Relaxed point defects in In2O3 (Ia-3)

Each is one defect in a periodic cell, named by the atoms that it adds and removes. Nearby atoms may have rearranged, and its site needn't be the most stable one. Unless it was free, the lattice is the bulk crystal's, which may come from another functional.

One interstitial H atom (HIn32O48, charge +1), loosely relaxed in HSE06:
81
Lattice="0 0 -10.1578 0 10.1578 0 10.1578 0 0" pbc="T T T"
In 5.082 5.071 -10.153
In 7.619 7.263 -10.15
In 7.599 2.182 -10.146
In 0.005 5.098 -10.136
In 2.561 7.936 -10.135
In 5.1 10.139 -10.149
O 3.655 1.331 -9.203
O 6.5 3.727 -9.184
O 1.431 6.415 -9.17
O 8.741 8.804 -9.189
O 9.196 1.41 -8.826
O 0.976 3.642 -8.825
O 6.053 6.491 -8.81
O 4.119 8.727 -8.805
O 6.424 0.961 -8.734
O 3.736 4.098 -8.735
O 8.816 6.043 -8.726
O 1.348 9.182 -8.741
In 5.085 2.538 -7.976
In 0.004 7.607 -7.97
In 2.207 5.077 -7.616
In 7.273 5.071 -7.614
In 2.894 10.144 -7.63
In 7.955 10.142 -7.627
In 10.156 2.535 -7.291
In 5.084 7.605 -7.268
O 1.363 0.965 -6.499
O 8.813 4.098 -6.49
O 3.739 6.044 -6.493
O 6.423 9.177 -6.496
O 4.141 1.4 -6.444
O 6.043 3.65 -6.422
O 0.98 6.514 -6.414
O 9.17 8.702 -6.437
O 8.748 1.331 -6.05
O 1.416 3.735 -6.055
O 6.507 6.413 -6.043
O 3.652 8.811 -6.042
In 2.619 2.226 -5.166
In 0 10.088 -5.153
In 7.598 2.869 -5.092
In 5.091 5.083 -5.074
In 10.155 5.102 -5.091
In 2.549 7.279 -5.071
In 7.606 7.951 -5.072
In 5.073 10.137 -5.076
H 0.178 2.346 -4.254
O 6.468 1.336 -4.109
O 3.674 3.737 -4.114
O 8.736 6.408 -4.097
O 1.432 8.886 -4.085
O 0.8 1.654 -3.906
O 3.648 0.983 -3.674
O 9.247 3.59 -3.748
O 6.45 4.096 -3.657
O 1.345 6.078 -3.656
O 4.113 6.499 -3.73
O 6.048 8.733 -3.729
O 8.826 9.188 -3.67
In 5.076 2.539 -2.879
In 10.152 7.622 -2.87
In 2.883 5.082 -2.541
In 7.964 5.078 -2.537
In 2.263 10.088 -2.491
In 7.276 10.153 -2.543
In 5.103 7.592 -2.188
In 10.126 2.576 -2.04
O 8.817 0.967 -1.411
O 4.105 3.654 -1.35
O 1.345 4.117 -1.4
O 6.429 6.034 -1.416
O 3.775 9.152 -1.401
O 6.047 1.41 -1.349
O 9.193 6.495 -1.339
O 0.992 8.719 -1.335
O 1.439 1.325 -1.056
O 3.661 6.407 -0.967
O 6.521 8.806 -0.972
O 8.708 3.756 -0.941
In 2.557 2.878 -0.002
In 0.001 10.131 0

One interstitial H atom (HIn32O48, atomic moments summing to 0.7 μB), loosely relaxed in HSE06:
81
Lattice="0 0 -10.1578 0 10.1578 0 10.1578 0 0" pbc="T T T"
In 5.081 5.071 -10.153
In 7.618 7.262 -10.15
In 0.002 10.132 -10.156
In 7.6 2.183 -10.146
In 0.004 5.096 -10.136
In 2.561 7.938 -10.136
In 5.1 10.139 -10.148
O 3.655 1.331 -9.204
O 6.499 3.727 -9.184
O 1.431 6.416 -9.173
O 8.74 8.803 -9.19
O 9.194 1.41 -8.824
O 0.976 3.643 -8.824
O 6.051 6.491 -8.81
O 4.121 8.727 -8.806
O 6.424 0.961 -8.733
O 3.737 4.099 -8.733
O 8.816 6.042 -8.726
O 1.349 9.182 -8.739
In 5.085 2.536 -7.976
In 0.004 7.608 -7.971
In 2.206 5.079 -7.616
In 7.273 5.072 -7.616
In 2.896 10.144 -7.63
In 7.955 10.14 -7.627
In 10.155 2.536 -7.292
In 5.083 7.606 -7.269
O 1.363 0.967 -6.499
O 8.811 4.097 -6.49
O 3.739 6.045 -6.492
O 6.423 9.177 -6.495
O 4.144 1.399 -6.445
O 6.04 3.652 -6.424
O 0.981 6.515 -6.417
O 9.167 8.698 -6.439
O 1.415 3.736 -6.053
O 8.75 1.33 -6.049
O 6.506 6.413 -6.045
O 3.651 8.81 -6.044
In 2.623 2.229 -5.169
In 0 10.084 -5.156
In 7.594 2.866 -5.096
In 5.091 5.083 -5.074
In 10.155 5.106 -5.095
In 2.548 7.279 -5.071
In 7.607 7.95 -5.073
In 5.073 10.138 -5.076
H 0.174 2.352 -4.251
O 6.471 1.335 -4.108
O 3.673 3.738 -4.112
O 8.734 6.405 -4.096
O 1.432 8.884 -4.086
O 0.802 1.656 -3.903
O 9.25 3.585 -3.752
O 3.65 0.984 -3.676
O 6.451 4.094 -3.658
O 1.344 6.075 -3.656
O 4.112 6.499 -3.731
O 6.048 8.732 -3.73
O 8.828 9.189 -3.669
In 5.076 2.538 -2.879
In 10.153 7.621 -2.87
In 2.884 5.083 -2.539
In 7.962 5.078 -2.534
In 2.264 10.087 -2.492
In 7.276 10.151 -2.542
In 5.102 7.593 -2.188
In 10.127 2.576 -2.034
O 8.817 0.966 -1.411
O 1.345 4.119 -1.4
O 6.427 6.034 -1.414
O 3.775 9.153 -1.401
O 6.047 1.409 -1.348
O 4.106 3.653 -1.349
O 9.193 6.495 -1.339
O 0.991 8.719 -1.334
O 1.44 1.323 -1.053
O 3.663 6.408 -0.966
O 6.521 8.805 -0.972
O 8.705 3.758 -0.941
In 2.556 2.878 -0.002

One interstitial H atom (HIn32O48, charge -1), relaxed in HSE06:
81
Lattice="0 0 -10.1578 0 10.1578 0 10.1578 0 0" pbc="T T T"
In 7.602 7.283 -10.156
In 0.039 0.039 -10.124
In 2.464 2.83 -10.052
O 3.825 1.358 -9.284
O 6.504 3.743 -9.205
O 1.419 6.455 -9.207
O 8.734 8.826 -9.196
O 9.147 1.431 -8.83
O 0.881 3.824 -8.806
O 6.023 6.499 -8.824
O 4.099 8.756 -8.834
O 6.456 0.956 -8.744
O 3.716 4.104 -8.722
O 8.786 6.081 -8.744
O 1.334 9.146 -8.732
H 1.578 1.577 -8.586
In 5.104 2.532 -7.988
In 10.151 7.622 -7.969
In 2.83 0.111 -7.701
In 2.176 5.103 -7.631
In 7.283 5.073 -7.626
In 7.969 10.156 -7.62
In 0.112 2.463 -7.334
In 5.051 7.635 -7.292
O 8.83 4.08 -6.529
O 3.726 6.054 -6.507
O 6.416 9.179 -6.512
O 4.105 1.441 -6.448
O 6.055 3.656 -6.438
O 0.96 6.503 -6.421
O 9.171 8.718 -6.418
O 1.358 0.88 -6.339
O 8.757 1.33 -6.066
O 1.442 3.715 -6.059
O 6.487 6.416 -6.064
O 3.635 8.829 -6.083
In 2.533 2.175 -5.06
In 7.636 2.872 -5.113
In 0 5.051 -5.104
In 5.068 5.067 -5.096
In 2.538 7.282 -5.09
In 7.605 7.947 -5.091
In 5.06 10.156 -5.113
In 10.136 10.139 -5.04
O 6.5 1.339 -4.141
O 3.657 3.725 -4.11
O 8.735 6.41 -4.124
O 1.419 8.786 -4.082
O 6.04 8.734 -3.754
O 3.743 0.959 -3.66
O 0.957 1.418 -3.708
O 9.181 3.651 -3.748
O 6.418 4.1 -3.677
O 1.34 6.022 -3.664
O 4.101 6.486 -3.747
O 8.803 9.159 -3.653
In 5.074 2.537 -2.882
In 0.008 7.601 -2.881
In 7.283 0.008 -2.562
In 7.948 5.072 -2.559
In 2.872 5.05 -2.529
In 2.194 10.15 -2.54
In 10.156 2.543 -2.196
In 5.073 7.604 -2.217
O 8.826 0.967 -1.43
O 6.082 1.419 -1.378
O 1.331 4.098 -1.407
O 6.411 6.04 -1.429
O 9.16 6.51 -1.361
O 3.747 9.17 -1.445
O 4.082 3.634 -1.334
O 0.967 8.733 -1.338
O 1.432 1.334 -1.016
O 8.719 3.746 -0.993
O 3.652 6.415 -0.984
O 6.511 8.803 -1.005
In 7.623 2.194 -0.013
In 5.051 5.06 -0.006
In 10.14 5.123 -0.027
In 2.544 7.968 -0.008
In 5.124 10.136 -0.024
